Relaxed structures: LaOBr on WSeTe

In the stack, the two sheets are strained by up to about 3% to share a cell.

The stack (Br22La22O22Se18Te18W18), relaxed in r2SCAN+rVV10:
120
Lattice="9.0476 0 0 3.7483 20.0274 0 0 0 26.9309" pbc="T T F"
Se 7.106 0.371 6.997
Se 1.282 1.484 6.995
Se 4.507 2.596 6.994
Se 7.732 3.709 6.994
Se 1.909 4.823 6.995
Se 5.133 5.937 6.996
Se 8.357 7.05 6.997
Se 2.534 8.162 7
Se 5.759 9.272 7.001
Se 8.983 10.38 6.999
Se 3.159 11.493 6.995
Se 6.382 12.609 6.992
Se 9.605 13.724 6.991
Se 3.782 14.839 6.993
Se 7.007 15.952 6.996
Se 10.233 17.063 6.999
Se 4.409 18.173 7
Se 7.632 19.284 6.999
W 9.044 -0.001 8.615
W 3.22 1.112 8.613
W 6.444 2.227 8.613
W 9.669 3.34 8.613
W 3.847 4.45 8.612
W 7.073 5.561 8.612
W 1.249 6.675 8.615
W 4.472 7.788 8.619
W 7.695 8.901 8.622
W 10.92 10.014 8.621
W 5.096 11.126 8.616
W 8.321 12.236 8.608
W 2.498 13.348 8.604
W 5.721 14.464 8.608
W 8.944 15.579 8.614
W 12.169 16.69 8.619
W 6.346 17.802 8.621
W 9.57 18.914 8.619
Te 7.105 0.378 10.475
Te 1.278 1.487 10.471
Te 4.502 2.596 10.475
Te 7.731 3.709 10.479
Te 1.914 4.821 10.477
Te 5.139 5.931 10.475
Te 8.359 7.042 10.478
Te 2.532 8.158 10.483
Te 5.755 9.274 10.486
Te 8.98 10.389 10.486
Te 3.161 11.504 10.48
Te 6.388 12.615 10.468
Te 9.609 13.721 10.461
Te 3.782 14.827 10.468
Te 7.005 15.942 10.48
Te 10.231 17.058 10.486
Te 4.409 18.174 10.486
Te 7.632 19.291 10.482
Br 2.136 1.077 14.22
Br 5.764 2.902 14.213
Br 9.382 4.723 14.209
Br 3.964 6.546 14.213
Br 7.599 8.365 14.21
Br 2.182 10.182 14.208
Br 5.808 11.997 14.223
Br 9.443 13.826 14.232
Br 4.032 15.655 14.222
Br 7.659 17.468 14.211
Br 11.294 19.281 14.216
La 4.834 0.169 15.839
La 8.463 1.991 15.841
La 3.048 3.811 15.839
La 6.679 5.632 15.84
La 10.309 7.453 15.839
La 4.892 9.273 15.838
La 8.523 11.092 15.84
La 3.107 12.914 15.841
La 6.738 14.737 15.84
La 10.368 16.557 15.84
La 4.951 18.376 15.839
O 0.31 0.17 17.067
O 6.649 1.08 17.065
O 3.941 1.99 17.067
O 1.233 2.902 17.067
O 7.571 3.812 17.069
O 4.863 4.721 17.066
O 2.155 5.631 17.067
O 8.494 6.542 17.066
O 5.786 7.452 17.066
O 3.077 8.363 17.067
O 9.416 9.272 17.067
O 6.708 10.183 17.067
O 3.999 11.093 17.067
O 10.339 12.003 17.066
O 7.631 12.915 17.068
O 4.922 13.826 17.067
O 11.262 14.735 17.068
O 8.553 15.646 17.067
O 5.845 16.556 17.067
O 12.184 17.466 17.067
O 9.475 18.377 17.067
O 6.767 19.286 17.067
La 2.125 1.079 18.299
La 5.755 2.9 18.299
La 9.387 4.721 18.299
La 3.97 6.543 18.298
La 7.6 8.363 18.299
La 2.185 10.183 18.299
La 5.816 12.005 18.299
La 9.445 13.825 18.299
La 4.029 15.646 18.299
La 7.66 17.466 18.299
La 11.29 19.287 18.299
Br 4.835 0.171 19.921
Br 8.465 1.99 19.921
Br 3.05 3.811 19.922
Br 6.678 5.632 19.921
Br 10.31 7.452 19.922
Br 4.892 9.273 19.92
Br 8.522 11.094 19.922
Br 3.105 12.913 19.921
Br 6.736 14.735 19.922
Br 10.368 16.558 19.921
Br 4.951 18.376 19.922
